Relaxed structures: P63/mmc SrAgP(0001) on R-3 ZnGeO3(0001)

4 cells of SrAgP(0001) on 3 of ZnGeO3(0001), with [2-1-10] along [10-10]; the film is strained by −2.1% and −2.1% in the plane and +1.8% along its normal. The learned potential PET-MAD placed the film on the substrate, for up to three pairs of terminations. DFT then relaxed up to 6 Å on each side of the interface, with the rest of the substrate held and the rest of the film rigid, and the same atoms of each slab alone.

The interface (24 Ag, 24 Ge, 72 O, 24 P, 24 Sr and 24 Zn atoms), relaxed in r2SCAN+rVV10:
192
Lattice="0 8.6005 0 -7.4482 -4.3002 0 0 0 56" pbc="T T F"
Zn -4.964 -0.001 6.606
Zn -7.447 4.299 6.606
Zn -2.481 4.299 6.606
O -5.872 -1.62 6.885
O -3.107 0.025 6.883
O -5.917 1.595 6.882
O -0.952 1.595 6.882
O -3.389 2.681 6.885
O -5.59 4.325 6.883
O -0.625 4.325 6.883
O -3.434 5.895 6.882
O -0.906 6.981 6.885
Ge -2.483 -1.434 7.842
Ge -4.966 2.866 7.842
Ge -0.001 2.866 7.842
Ge -4.966 -2.868 8
Ge -2.483 1.432 8
Ge 0 5.733 8
O -6.582 -2.705 8.992
O -4.015 -1.551 8.993
O -6.782 -0.047 8.994
O -1.817 -0.047 8.994
O -4.099 1.595 8.992
O -6.498 2.75 8.993
O -1.532 2.75 8.993
O -4.3 4.253 8.994
O -1.616 5.896 8.992
Zn -4.965 -0.001 9.814
Zn -2.482 4.299 9.814
Zn 0.001 8.599 9.814
Zn -2.483 -1.433 10.708
Zn -4.965 2.867 10.708
Zn 0 2.867 10.708
O -5.615 -1.367 11.495
O -3.457 0.121 11.495
O -5.824 1.246 11.495
O -0.859 1.246 11.495
O -3.132 2.933 11.495
O -5.94 4.421 11.495
O -0.974 4.421 11.495
O -3.342 5.546 11.495
O -0.65 7.234 11.495
Ge -4.965 -2.867 12.404
Ge -2.483 1.433 12.404
Ge 0 5.734 12.404
Ge -4.965 0 12.701
Ge 0 0 12.701
Ge -2.483 4.3 12.701
O -6.474 -2.988 13.609
O -4.316 -1.5 13.609
O -6.589 0.187 13.609
O -1.624 0.187 13.609
O -3.991 1.313 13.609
O -6.798 2.8 13.609
O -1.833 2.8 13.609
O -4.107 4.487 13.609
O -1.509 5.613 13.609
Zn -2.483 -1.433 14.386
Zn -4.965 2.867 14.386
Zn 0 2.867 14.386
Zn -4.965 -2.867 15.314
Zn -2.483 1.433 15.314
Zn 0 5.734 15.314
O -5.94 -1.313 16.091
O -3.342 -0.187 16.091
O -5.615 1.5 16.091
O -0.65 1.5 16.091
O -3.457 2.988 16.091
O -5.824 4.113 16.091
O -0.859 4.113 16.091
O -3.132 5.8 16.091
O -0.974 7.288 16.091
Ge -4.965 0 17
Ge 0 0 17
Ge -2.483 4.3 17
Ge -2.483 -1.433 17.297
Ge -4.965 2.867 17.297
Ge 0 2.867 17.297
O -6.798 -2.933 18.205
O -4.107 -1.246 18.205
O -6.474 -0.121 18.205
O -1.509 -0.121 18.205
O -4.316 1.367 18.205
O -6.589 3.054 18.205
O -1.624 3.054 18.205
O -3.991 4.179 18.205
O -1.833 5.667 18.205
Zn -4.986 -2.859 18.98
Zn -2.483 1.409 18.954
Zn -7.431 1.455 18.986
Zn -2.48 4.28 19.745
Zn -4.988 -0.025 19.973
Zn -7.431 4.294 19.957
O -5.853 -1.654 20.709
O -3.112 0.035 20.658
O -0.946 1.544 20.733
O -5.942 1.553 20.698
O -3.332 2.725 20.75
O -5.596 4.331 20.73
O -0.861 6.964 20.708
O -0.749 4.306 20.83
O -3.395 5.797 20.752
Ge -2.477 -1.419 21.666
Ge -4.982 2.843 21.725
Ge -7.418 -1.48 21.783
Ge -2.48 1.37 21.838
Ge -4.984 -2.876 21.895
Ge -7.411 1.432 21.912
Zn -2.422 4.287 22.355
O -4.06 -1.529 22.764
O -1.831 -0.059 22.847
O -6.773 -0.042 22.818
O -4.091 1.538 22.776
O -6.499 2.732 22.845
O -6.551 -2.749 22.864
O -1.563 2.65 22.873
O -4.277 4.259 22.861
O -1.584 5.931 22.852
Zn -7.44 4.275 23.572
Zn -5.127 0.044 23.863
Sr -3.111 2.513 24.875
Sr -2.963 6.495 24.875
P -4.573 0.179 26.139
Ag -5.851 -2.036 26.373
Ag -5.843 2.421 26.415
Ag -1.953 0.218 26.619
P -4.446 4.507 26.77
Ag -1.862 4.506 26.849
P -0.788 2.329 26.986
P -0.771 6.696 26.964
Sr -6.878 0.201 28.724
Sr -6.92 4.518 28.742
Sr -3.265 2.381 28.798
Sr -3.27 6.649 28.789
P -5.71 -1.933 30.884
Ag -4.468 0.217 30.884
P -1.986 0.217 30.884
P -5.71 2.367 30.884
Ag -0.744 2.367 30.884
Ag -4.468 4.517 30.884
P -1.986 4.517 30.884
Ag -0.744 6.667 30.884
Sr -6.951 0.217 32.983
Sr -3.227 2.367 32.983
Sr -6.951 4.517 32.983
Sr -3.227 6.667 32.983
Ag -5.71 -1.933 35.082
P -4.468 0.217 35.082
Ag -1.986 0.217 35.082
Ag -5.71 2.367 35.082
P -0.744 2.367 35.082
P -4.468 4.517 35.082
Ag -1.986 4.517 35.082
P -0.744 6.667 35.082
Sr -6.951 0.217 37.181
Sr -3.227 2.367 37.181
Sr -6.951 4.517 37.181
Sr -3.227 6.667 37.181
P -5.71 -1.933 39.28
Ag -4.468 0.217 39.28
P -1.986 0.217 39.28
P -5.71 2.367 39.28
Ag -0.744 2.367 39.28
Ag -4.468 4.517 39.28
P -1.986 4.517 39.28
Ag -0.744 6.667 39.28
Sr -6.951 0.217 41.379
Sr -3.227 2.367 41.379
Sr -6.951 4.517 41.379
Sr -3.227 6.667 41.379
Ag -5.71 -1.933 43.478
P -4.468 0.217 43.478
Ag -1.986 0.217 43.478
Ag -5.71 2.367 43.478
P -0.744 2.367 43.478
P -4.468 4.517 43.478
Ag -1.986 4.517 43.478
P -0.744 6.667 43.478
Sr -6.906 0.216 45.551
Sr -3.284 2.366 45.588
Sr -6.906 4.516 45.551
Sr -3.284 6.666 45.588
P -1.961 0.219 47.393
P -1.961 4.519 47.393
Ag -0.832 2.367 47.588
Ag -0.832 6.668 47.588
P -5.711 -1.933 47.819
P -5.711 2.367 47.819
Ag -4.348 0.214 47.894
Ag -4.348 4.514 47.894
Sr -7.086 -4.08 49.383
Sr -7.086 0.22 49.383

The strained slab of P63/mmc SrAgP(0001) alone (24 Ag, 24 P and 24 Sr atoms), relaxed in r2SCAN+rVV10:
72
Lattice="0 8.6005 0 -7.4482 -4.3002 0 0 0 38.4" pbc="T T F"
Sr -3.102 2.354 6.961
Sr -3.102 6.655 6.961
Ag -5.841 -1.948 8.494
P -4.485 0.201 8.488
Ag -5.841 2.352 8.494
P -4.485 4.502 8.488
Ag -1.929 0.205 8.791
Ag -1.929 4.505 8.791
P -0.792 2.354 8.96
P -0.792 6.654 8.96
Sr -6.92 0.205 10.767
Sr -3.288 2.357 10.819
Sr -6.92 4.505 10.767
Sr -3.288 6.657 10.819
P -5.725 -1.942 12.903
Ag -4.484 0.208 12.903
P -2.001 0.208 12.903
P -5.725 2.358 12.903
Ag -0.759 2.358 12.903
Ag -4.484 4.508 12.903
P -2.001 4.508 12.903
Ag -0.759 6.658 12.903
Sr -6.966 0.208 15.002
Sr -3.242 2.358 15.002
Sr -6.966 4.508 15.002
Sr -3.242 6.658 15.002
Ag -5.725 -1.942 17.101
P -4.484 0.208 17.101
Ag -2.001 0.208 17.101
Ag -5.725 2.358 17.101
P -0.759 2.358 17.101
P -4.484 4.508 17.101
Ag -2.001 4.508 17.101
P -0.759 6.658 17.101
Sr -6.966 0.208 19.2
Sr -3.242 2.358 19.2
Sr -6.966 4.508 19.2
Sr -3.242 6.658 19.2
P -5.725 -1.942 21.299
Ag -4.484 0.208 21.299
P -2.001 0.208 21.299
P -5.725 2.358 21.299
Ag -0.759 2.358 21.299
Ag -4.484 4.508 21.299
P -2.001 4.508 21.299
Ag -0.759 6.658 21.299
Sr -6.966 0.208 23.398
Sr -3.242 2.358 23.398
Sr -6.966 4.508 23.398
Sr -3.242 6.658 23.398
Ag -5.725 -1.942 25.497
P -4.484 0.208 25.497
Ag -2.001 0.208 25.497
Ag -5.725 2.358 25.497
P -0.759 2.358 25.497
P -4.484 4.508 25.497
Ag -2.001 4.508 25.497
P -0.759 6.658 25.497
Sr -6.921 0.206 27.57
Sr -3.299 2.357 27.607
Sr -6.921 4.507 27.57
Sr -3.299 6.657 27.607
P -1.976 0.209 29.412
P -1.976 4.51 29.412
Ag -0.847 2.358 29.607
Ag -0.847 6.658 29.607
P -5.726 -1.943 29.838
P -5.726 2.357 29.838
Ag -4.363 0.204 29.913
Ag -4.363 4.505 29.913
Sr -7.101 -4.09 31.402
Sr -7.101 0.211 31.402

The interface (24 Ag, 24 Ge, 72 O, 24 P, 24 Sr and 24 Zn atoms), relaxed in r2SCAN+rVV10:
192
Lattice="0 8.6005 0 -7.4482 -4.3002 0 0 0 57.6" pbc="T T F"
Zn -4.964 -0.001 6.76
Zn -7.447 4.299 6.76
Zn -2.481 4.299 6.76
O -5.872 -1.62 7.04
O -3.107 0.025 7.037
O -5.917 1.595 7.037
O -0.952 1.595 7.037
O -3.389 2.681 7.04
O -5.59 4.325 7.037
O -0.625 4.325 7.037
O -3.434 5.895 7.037
O -0.906 6.981 7.04
Ge -2.483 -1.434 7.996
Ge -4.966 2.866 7.996
Ge -0.001 2.866 7.996
Ge -4.966 -2.868 8.154
Ge -2.483 1.432 8.154
Ge 0 5.733 8.154
O -6.582 -2.705 9.146
O -4.015 -1.551 9.148
O -6.782 -0.047 9.148
O -1.817 -0.047 9.148
O -4.099 1.595 9.146
O -6.498 2.75 9.148
O -1.532 2.75 9.148
O -4.3 4.253 9.148
O -1.616 5.896 9.146
Zn -4.965 -0.001 9.968
Zn -2.482 4.299 9.968
Zn 0.001 8.599 9.968
Zn -2.483 -1.433 10.862
Zn -4.965 2.867 10.862
Zn 0 2.867 10.862
O -5.615 -1.367 11.65
O -3.457 0.121 11.65
O -5.824 1.246 11.65
O -0.859 1.246 11.65
O -3.132 2.933 11.65
O -5.94 4.421 11.65
O -0.974 4.421 11.65
O -3.342 5.546 11.65
O -0.65 7.234 11.65
Ge -4.965 -2.867 12.558
Ge -2.483 1.433 12.558
Ge 0 5.734 12.558
Ge -4.965 0 12.855
Ge 0 0 12.855
Ge -2.483 4.3 12.855
O -6.474 -2.988 13.764
O -4.316 -1.5 13.764
O -6.589 0.187 13.764
O -1.624 0.187 13.764
O -3.991 1.313 13.764
O -6.798 2.8 13.764
O -1.833 2.8 13.764
O -4.107 4.487 13.764
O -1.509 5.613 13.764
Zn -2.483 -1.433 14.541
Zn -4.965 2.867 14.541
Zn 0 2.867 14.541
Zn -4.965 -2.867 15.468
Zn -2.483 1.433 15.468
Zn 0 5.734 15.468
O -5.94 -1.313 16.246
O -3.342 -0.187 16.246
O -5.615 1.5 16.246
O -0.65 1.5 16.246
O -3.457 2.988 16.246
O -5.824 4.113 16.246
O -0.859 4.113 16.246
O -3.132 5.8 16.246
O -0.974 7.288 16.246
Ge -4.965 0 17.154
Ge 0 0 17.154
Ge -2.483 4.3 17.154
Ge -2.483 -1.433 17.451
Ge -4.965 2.867 17.451
Ge 0 2.867 17.451
O -6.798 -2.933 18.36
O -4.107 -1.246 18.36
O -6.474 -0.121 18.36
O -1.509 -0.121 18.36
O -4.316 1.367 18.36
O -6.589 3.054 18.36
O -1.624 3.054 18.36
O -3.991 4.179 18.36
O -1.833 5.667 18.36
Zn -4.98 -2.861 19.109
Zn -7.443 1.431 19.118
Zn -2.475 1.431 19.142
Zn -2.497 4.303 20.021
Zn -4.942 -0.004 20.087
Zn -7.442 4.289 20.094
O -5.822 -1.631 20.802
O -5.915 1.568 20.806
O -5.586 4.343 20.821
O -0.691 4.343 20.839
O -3.125 0.037 20.903
O -0.958 1.554 20.851
O -3.335 2.691 20.885
O -3.394 5.854 20.909
O -0.877 6.99 20.868
Ge -7.433 -1.442 21.812
Ge -4.966 2.856 21.81
Ge -2.457 7.18 21.911
Ge -7.433 1.432 21.977
Ge -2.46 1.407 22.046
Ge -4.959 5.733 21.97
O -6.776 -0.038 22.85
O -6.542 -2.707 22.917
O -6.494 2.723 22.925
O -4.037 -1.589 22.996
O -1.799 -0.027 23.016
O -4.073 1.601 22.979
O -1.511 2.69 22.992
O -4.33 4.267 22.963
O -1.542 5.922 23.011
Zn -2.46 4.296 23.109
Zn -5.007 -0.002 23.625
Zn -7.423 4.301 23.705
Ag -5.401 -2.222 25.145
Ag -5.354 2.293 25.107
P -5.989 0.04 25.923
P -6.448 4.325 25.918
Sr -7.401 -2.038 27.529
Sr -7.392 2.099 27.515
Sr -3.99 4.336 27.531
Sr -3.707 0.036 27.593
P -1.299 4.329 29.532
Ag -6.231 0.031 29.604
Ag -2.521 2.204 29.579
Ag -6.304 4.332 29.613
Ag -2.517 6.462 29.576
P -4.999 -2.136 29.703
P -1.321 0.03 29.678
P -5.002 2.194 29.687
Sr -3.773 0.035 31.732
Sr -0.049 2.185 31.732
Sr -3.773 4.336 31.732
Sr -0.049 6.486 31.732
Ag -5.015 -2.115 33.831
P -6.256 0.035 33.831
Ag -1.29 0.035 33.831
Ag -5.015 2.185 33.831
P -2.532 2.186 33.831
P -6.256 4.336 33.831
Ag -1.29 4.336 33.831
P -2.532 6.486 33.831
Sr -3.773 0.035 35.93
Sr -0.049 2.185 35.93
Sr -3.773 4.336 35.93
Sr -0.049 6.486 35.93
P -5.015 -2.115 38.029
Ag -6.256 0.035 38.029
P -1.29 0.035 38.029
P -5.015 2.185 38.029
Ag -2.532 2.186 38.029
Ag -6.256 4.336 38.029
P -1.29 4.336 38.029
Ag -2.532 6.486 38.029
Sr -3.773 0.035 40.128
Sr -0.049 2.185 40.128
Sr -3.773 4.336 40.128
Sr -0.049 6.486 40.128
Ag -5.015 -2.115 42.227
P -6.256 0.035 42.227
Ag -1.29 0.035 42.227
Ag -5.015 2.185 42.227
P -2.532 2.186 42.227
P -6.256 4.336 42.227
Ag -1.29 4.336 42.227
P -2.532 6.486 42.227
Sr -3.773 0.035 44.325
Sr -0.049 2.185 44.325
Sr -3.773 4.336 44.325
Sr -0.049 6.486 44.325
P -5.025 -2.114 46.437
P -1.281 0.035 46.363
P -5.025 2.186 46.437
Ag -2.554 2.184 46.39
P -1.281 4.336 46.363
Ag -2.554 6.484 46.39
Ag -6.24 0.035 46.488
Ag -6.24 4.336 46.488
Sr -3.666 0.035 48.548
Sr -0.148 2.182 48.451
Sr -3.666 4.335 48.548
Sr -0.148 6.482 48.451
P -2.479 2.19 50.269
P -2.479 6.49 50.269
Ag -1.678 0.039 50.911
Ag -1.678 4.339 50.911

The strained slab of P63/mmc SrAgP(0001) alone (24 Ag, 24 P and 24 Sr atoms), relaxed in r2SCAN+rVV10:
72
Lattice="0 8.6005 0 -7.4482 -4.3002 0 0 0 40.32" pbc="T T F"
Ag -5.431 -2.122 7.323
Ag -5.432 2.178 7.323
P -6.203 0.027 7.936
P -6.203 4.328 7.936
Sr -7.415 -2.122 9.65
Sr -3.908 0.032 9.708
Sr -7.415 2.179 9.65
Sr -3.908 4.332 9.708
Ag -6.301 0.028 11.748
P -1.337 0.024 11.701
Ag -2.546 2.178 11.712
Ag -6.301 4.328 11.748
P -1.337 4.325 11.701
Ag -2.546 6.478 11.713
P -5.029 -2.125 11.849
P -5.029 2.175 11.849
Sr -3.797 0.03 13.865
Sr -0.073 2.18 13.865
Sr -3.797 4.331 13.865
Sr -0.073 6.481 13.865
Ag -5.038 -2.12 15.964
P -6.279 0.03 15.964
Ag -1.314 0.03 15.964
Ag -5.038 2.18 15.964
P -2.555 2.18 15.964
P -6.279 4.331 15.964
Ag -1.314 4.331 15.964
P -2.555 6.481 15.964
Sr -3.797 0.03 18.063
Sr -0.073 2.18 18.063
Sr -3.797 4.331 18.063
Sr -0.073 6.481 18.063
P -5.038 -2.12 20.162
Ag -6.279 0.03 20.162
P -1.314 0.03 20.162
P -5.038 2.18 20.162
Ag -2.555 2.18 20.162
Ag -6.279 4.331 20.162
P -1.314 4.331 20.162
Ag -2.555 6.481 20.162
Sr -3.797 0.03 22.261
Sr -0.073 2.18 22.261
Sr -3.797 4.331 22.261
Sr -0.073 6.481 22.261
Ag -5.038 -2.12 24.36
P -6.279 0.03 24.36
Ag -1.314 0.03 24.36
Ag -5.038 2.18 24.36
P -2.555 2.18 24.36
P -6.279 4.331 24.36
Ag -1.314 4.331 24.36
P -2.555 6.481 24.36
Sr -3.797 0.03 26.458
Sr -0.073 2.18 26.458
Sr -3.797 4.331 26.458
Sr -0.073 6.481 26.458
P -1.305 0.03 28.496
Ag -2.578 2.179 28.523
P -1.305 4.331 28.496
Ag -2.578 6.479 28.523
P -5.048 -2.119 28.57
Ag -6.263 0.03 28.621
P -5.048 2.181 28.57
Ag -6.263 4.331 28.621
Sr -0.172 2.177 30.584
Sr -0.172 6.477 30.584
Sr -3.69 0.03 30.681
Sr -3.69 4.33 30.681
P -2.502 2.185 32.402
P -2.502 6.485 32.402
Ag -1.702 0.034 33.044
Ag -1.702 4.334 33.044
